Relaxed structures from a DFT study of these cases:
- As in place of one Si atom in the top plane of the Si/Ti-terminated TiSi(210) surface; axes b < c < a
- As in place of one Si atom 0.7 Å below the Si/Ti-terminated TiSi(210) surface; axes b < c < a
- As in place of one Si atom 3.4 Å below the Si/Ti-terminated TiSi(210) surface; axes b < c < a
- As in place of one Si atom 5.0 Å below the Si/Ti-terminated TiSi(210) surface; axes b < c < a

They can include metastable forms, forms that only their symmetry keeps from distorting, and reference structures, such as a clean host or a free molecule. Many lattices were held, and may come from another functional. Learned potentials proposed many of the starting structures, and made any amorphous part.

A slab (1 As, 39 Si and 40 Ti atoms), relaxed in rev-vdW-DF2 with the first 24 atoms held:
80
Lattice="10.9641 0 0 -4.5495 8.8918 0 0 0 24" pbc="T T F"
Si 2.249 3.132 5.5
Si 7.063 4.437 5.5
Si -0.026 7.578 5.5
Si 4.788 8.883 5.5
Ti 0.701 1.08 5.642
Ti 4.493 4.382 5.642
Ti -1.574 5.526 5.642
Ti 2.218 8.828 5.642
Ti 3.853 1.25 6.136
Ti 8.75 2.393 6.136
Ti 1.578 5.696 6.136
Ti 6.475 6.839 6.136
Si 6.18 2.338 6.278
Si 0.03 3.644 6.278
Si 3.905 6.785 6.278
Si -2.245 8.089 6.278
Si -0.157 1.901 7.926
Si 4.657 3.206 7.926
Si -2.432 6.347 7.926
Si 2.382 7.652 7.926
Ti 2.087 3.151 8.068
Ti 6.984 4.295 8.068
Ti -0.188 7.597 8.068
Ti 4.709 8.741 8.068
Ti 1.445 0.032 8.578
Ti 6.353 1.152 8.579
Ti -0.831 4.477 8.578
Ti 4.079 5.598 8.576
Si 3.772 1.115 8.697
Si 8.593 2.407 8.701
Si 1.497 5.559 8.698
Si 6.318 6.854 8.699
Si 8.41 0.679 10.368
Si 2.265 1.978 10.368
Si 6.135 5.124 10.363
Si -0.01 6.423 10.366
Ti -0.311 1.919 10.495
Ti 4.586 3.067 10.493
Ti -2.586 6.366 10.494
Ti 2.311 7.513 10.493
Ti 7.748 3.24 10.979
Ti 1.684 4.389 10.975
Ti 5.476 7.687 10.974
Ti -0.589 8.836 10.971
Si -0.886 4.323 11.144
Si 3.923 5.64 11.144
Si -3.16 8.771 11.143
Si 6.198 1.195 11.15
Si -0.136 0.772 12.759
Si 3.757 3.876 12.758
Si -2.407 5.218 12.757
Si 1.481 8.324 12.755
Ti 8.244 0.716 12.965
Ti 2.205 1.812 12.963
Ti 5.973 5.167 12.954
Ti -0.069 6.258 12.956
Ti -0.729 3.159 13.444
Ti 3.071 6.445 13.444
Ti -3.006 7.602 13.439
Ti 5.343 1.996 13.463
Si 7.641 3.155 13.544
Si 1.555 4.337 13.545
Si 5.364 7.604 13.543
Si -0.727 8.776 13.535
Ti -0.187 0.637 15.268
Ti 3.624 3.924 15.265
Ti -2.454 5.083 15.267
Ti 1.343 8.338 15.257
Si 1.339 2.724 15.444
Si 6.217 3.973 15.395
Si -0.942 7.169 15.432
Si 3.928 8.376 15.439
Ti 2.968 0.818 15.68
Ti 7.891 1.923 15.693
Ti 0.7 5.271 15.692
Ti 5.62 6.375 15.692
Si -0.902 3.188 16.113
Si 2.994 6.284 16.11
Si -3.176 7.642 16.111
As 5.274 1.802 16.2

A slab (1 As, 39 Si and 40 Ti atoms), relaxed in rev-vdW-DF2 with the first 24 atoms held:
80
Lattice="10.9641 0 0 -4.5495 8.8918 0 0 0 24" pbc="T T F"
Si 2.249 3.132 5.5
Si 7.063 4.437 5.5
Si -0.026 7.578 5.5
Si 4.788 8.883 5.5
Ti 0.701 1.08 5.642
Ti 4.493 4.382 5.642
Ti -1.574 5.526 5.642
Ti 2.218 8.828 5.642
Ti 3.853 1.25 6.136
Ti 8.75 2.393 6.136
Ti 1.578 5.696 6.136
Ti 6.475 6.839 6.136
Si 6.18 2.338 6.278
Si 0.03 3.644 6.278
Si 3.905 6.785 6.278
Si -2.245 8.089 6.278
Si -0.157 1.901 7.926
Si 4.657 3.206 7.926
Si -2.432 6.347 7.926
Si 2.382 7.652 7.926
Ti 2.087 3.151 8.068
Ti 6.984 4.295 8.068
Ti -0.188 7.597 8.068
Ti 4.709 8.741 8.068
Ti 1.442 0.028 8.578
Ti 6.351 1.151 8.571
Ti -0.832 4.475 8.579
Ti 4.076 5.597 8.573
Si 3.768 1.114 8.69
Si 8.592 2.407 8.699
Si 1.494 5.559 8.697
Si 6.316 6.851 8.698
Si 8.41 0.676 10.366
Si 2.261 1.977 10.364
Si 6.134 5.121 10.367
Si -0.012 6.423 10.373
Ti -0.314 1.92 10.498
Ti 4.585 3.064 10.491
Ti -2.589 6.365 10.498
Ti 2.31 7.511 10.493
Ti 7.751 3.241 10.974
Ti 1.681 4.388 10.969
Ti 5.475 7.684 10.973
Ti -0.588 8.837 10.954
Si 6.2 1.194 11.139
Si -0.887 4.325 11.147
Si 3.921 5.639 11.142
Si -3.16 8.768 11.147
Si -0.144 0.762 12.758
Si 3.746 3.876 12.752
Si -2.42 5.211 12.766
Si 1.472 8.32 12.755
Ti 8.237 0.71 12.962
Ti 2.185 1.821 12.955
Ti 5.961 5.154 12.961
Ti -0.091 6.265 12.976
Ti 5.337 1.997 13.433
Ti -0.741 3.149 13.44
Ti 3.057 6.437 13.44
Si 7.632 3.149 13.543
Si 1.538 4.337 13.537
Ti -3.009 7.594 13.453
Si 5.356 7.594 13.543
Si -0.736 8.807 13.494
Ti -0.212 0.638 15.266
Ti 3.606 3.902 15.262
Ti -2.482 5.073 15.284
Ti 1.324 8.357 15.265
Si 1.329 2.709 15.445
Si 6.189 3.909 15.437
Si 3.909 8.357 15.434
As -0.919 7.129 15.613
Ti 2.954 0.796 15.665
Ti 7.878 1.903 15.684
Ti 0.7 5.23 15.693
Ti 5.587 6.336 15.684
Si 5.245 1.827 16.098
Si -0.918 3.176 16.109
Si 2.976 6.266 16.105
Si -3.28 7.653 16.137

A slab (1 As, 39 Si and 40 Ti atoms), relaxed in rev-vdW-DF2 with the first 24 atoms held:
80
Lattice="10.9641 0 0 -4.5495 8.8918 0 0 0 24" pbc="T T F"
Si 2.249 3.132 5.5
Si 7.063 4.437 5.5
Si -0.026 7.578 5.5
Si 4.788 8.883 5.5
Ti 0.701 1.08 5.642
Ti 4.493 4.382 5.642
Ti -1.574 5.526 5.642
Ti 2.218 8.828 5.642
Ti 3.853 1.25 6.136
Ti 8.75 2.393 6.136
Ti 1.578 5.696 6.136
Ti 6.475 6.839 6.136
Si 6.18 2.338 6.278
Si 0.03 3.644 6.278
Si 3.905 6.785 6.278
Si -2.245 8.089 6.278
Si -0.157 1.901 7.926
Si 4.657 3.206 7.926
Si -2.432 6.347 7.926
Si 2.382 7.652 7.926
Ti 2.087 3.151 8.068
Ti 6.984 4.295 8.068
Ti -0.188 7.597 8.068
Ti 4.709 8.741 8.068
Ti 1.443 0.028 8.579
Ti 6.35 1.151 8.576
Ti -0.833 4.478 8.567
Ti 4.077 5.597 8.577
Si 3.769 1.112 8.697
Si 8.59 2.408 8.703
Si 1.496 5.559 8.695
Si 6.316 6.854 8.698
Si 8.405 0.676 10.367
Si 2.261 1.977 10.369
Si 6.124 5.121 10.362
Si -0.012 6.424 10.371
Ti -0.312 1.902 10.491
Ti 4.582 3.063 10.496
Ti -2.588 6.365 10.488
Ti 2.309 7.512 10.498
Ti 7.754 3.25 10.99
Ti 1.69 4.39 10.969
Ti 5.474 7.687 10.975
Ti -0.591 8.837 10.973
Si 6.199 1.198 11.148
Si -0.851 4.291 11.1
Si 3.922 5.642 11.149
Si -3.161 8.765 11.146
Si -0.149 0.776 12.763
Si 3.739 3.875 12.758
As -2.422 5.281 12.796
Si 1.472 8.329 12.761
Ti 8.238 0.701 12.963
Ti 2.188 1.814 12.962
Ti 5.949 5.147 12.974
Ti -0.062 6.269 12.965
Ti 5.317 1.992 13.445
Ti -0.751 3.164 13.434
Ti 3.055 6.44 13.445
Si 1.539 4.336 13.544
Si 5.354 7.596 13.546
Ti -3.027 7.654 13.465
Si 7.604 3.096 13.565
Si -0.733 8.782 13.551
Ti -0.204 0.634 15.271
Ti 3.602 3.909 15.268
Ti -2.484 5.073 15.3
Ti 1.327 8.35 15.272
Si 1.313 2.728 15.445
Si 3.913 8.361 15.443
Si 6.186 3.913 15.461
Si -0.958 7.177 15.471
Ti 2.944 0.825 15.693
Ti 7.873 1.904 15.713
Ti 0.676 5.273 15.686
Ti 5.598 6.35 15.69
Si 5.245 1.824 16.116
Si -0.926 3.187 16.109
Si 2.976 6.274 16.113
Si -3.205 7.632 16.125

A slab (1 As, 39 Si and 40 Ti atoms), relaxed in rev-vdW-DF2 with the first 24 atoms held:
80
Lattice="10.9641 0 0 -4.5495 8.8918 0 0 0 24" pbc="T T F"
Si 2.249 3.132 5.5
Si 7.063 4.437 5.5
Si -0.026 7.578 5.5
Si 4.788 8.883 5.5
Ti 0.701 1.08 5.642
Ti 4.493 4.382 5.642
Ti -1.574 5.526 5.642
Ti 2.218 8.828 5.642
Ti 3.853 1.25 6.136
Ti 8.75 2.393 6.136
Ti 1.578 5.696 6.136
Ti 6.475 6.839 6.136
Si 6.18 2.338 6.278
Si 0.03 3.644 6.278
Si 3.905 6.785 6.278
Si -2.245 8.089 6.278
Si -0.157 1.901 7.926
Si 4.657 3.206 7.926
Si -2.432 6.347 7.926
Si 2.382 7.652 7.926
Ti 2.087 3.151 8.068
Ti 6.984 4.295 8.068
Ti -0.188 7.597 8.068
Ti 4.709 8.741 8.068
Ti 1.441 0.028 8.58
Ti 6.348 1.151 8.577
Ti -0.837 4.472 8.578
Ti 4.076 5.594 8.561
Si 3.768 1.115 8.699
Si 8.589 2.403 8.699
Si 1.482 5.557 8.689
Si 6.315 6.851 8.699
Si 8.406 0.67 10.37
Si 2.26 1.977 10.37
Si 6.195 5.104 10.359
Si -0.019 6.419 10.369
Ti -0.317 1.918 10.498
Ti 4.578 3.079 10.503
Ti -2.583 6.374 10.499
Ti 2.272 7.538 10.48
Ti 7.754 3.223 10.981
Ti 1.658 4.376 10.974
Ti 5.484 7.688 10.976
Ti -0.598 8.833 10.975
Si 6.186 1.196 11.147
Si -0.899 4.322 11.146
As 3.872 5.674 11.132
Si -3.162 8.772 11.147
Si -0.15 0.766 12.76
Si 3.747 3.817 12.813
Si -2.428 5.209 12.761
Si 1.468 8.314 12.762
Ti 8.23 0.708 12.968
Ti 2.181 1.804 12.969
Ti 5.945 5.156 12.956
Ti -0.091 6.254 12.965
Ti -0.749 3.149 13.441
Ti -3.021 7.595 13.44
Ti 5.342 1.975 13.456
Ti 3.048 6.436 13.469
Si -0.74 8.778 13.549
Si 7.624 3.152 13.55
Si 1.534 4.331 13.55
Si 5.352 7.604 13.559
Ti -0.21 0.631 15.27
Ti 3.595 3.911 15.294
Ti -2.484 5.077 15.27
Ti 1.324 8.352 15.273
Si 6.183 3.912 15.449
Si -0.963 7.165 15.448
Si 1.311 2.719 15.458
Si 3.907 8.361 15.457
Ti 2.945 0.815 15.696
Ti 7.871 1.904 15.691
Ti 0.672 5.265 15.696
Ti 5.594 6.345 15.692
Si 5.246 1.825 16.122
Si -0.931 3.185 16.111
Si 2.969 6.276 16.13
Si -3.207 7.628 16.11
